Relaxed structures from a DFT study of gaseous AlMe2(Me-amd); name: (N,N'-dimethylacetamidinato)dimethylaluminium

They can include metastable forms and fragments. An ion may have rearranged or come apart. Learned potentials proposed many of the starting structures.

The cation of AlMe2(Me-amd) (1 Al, 6 C, 15 H and 2 N atoms, charge +1, doublet), relaxed in ωB97X-D3(BJ):
24
pbc="F F F"
Al 1.298 0.591 -0.173
C 2.649 -0.1 1.022
H 3.082 0.705 1.641
H 2.271 -0.875 1.709
H 3.49 -0.541 0.46
C 1.357 1.927 -1.567
H 2.09 1.658 -2.346
H 1.676 2.905 -1.168
H 0.386 2.079 -2.068
C -1.27 1.385 1.736
N -0.525 0.627 0.762
C -1.002 -0.451 0.131
C -2.355 -1.059 0.307
N -0.028 -0.891 -0.672
C -0.137 -2.055 -1.515
H -1.852 0.732 2.404
H -1.971 2.056 1.207
H -0.578 2.003 2.321
H -3.092 -0.299 0.599
H -2.694 -1.54 -0.62
H -2.318 -1.825 1.1
H -0.585 -1.748 -2.478
H 0.869 -2.444 -1.721
H -0.764 -2.839 -1.067

The anion of AlMe2(Me-amd) (1 Al, 6 C, 15 H and 2 N atoms, charge -1, doublet), relaxed in ωB97X-D3(BJ):
24
pbc="F F F"
Al -0.156 0.022 1.129
C 0.649 -1.498 2.156
H 1.386 -1.147 2.904
H -0.118 -2.071 2.714
H 1.168 -2.206 1.485
C -1.083 1.274 2.379
H -0.385 1.689 3.133
H -1.538 2.126 1.841
H -1.89 0.765 2.941
C 2.253 1.084 -0.552
N 0.895 0.747 -0.256
C 0.128 0.038 -1.202
C -0.015 0.558 -2.612
N -1.002 -0.419 -0.495
C -1.831 -1.436 -1.064
H 2.716 1.578 0.321
H 2.883 0.197 -0.803
H 2.356 1.791 -1.404
H -0.599 1.511 -2.623
H -0.54 -0.164 -3.258
H 0.967 0.762 -3.069
H -2.344 -1.116 -1.997
H -1.273 -2.37 -1.318
H -2.627 -1.715 -0.351
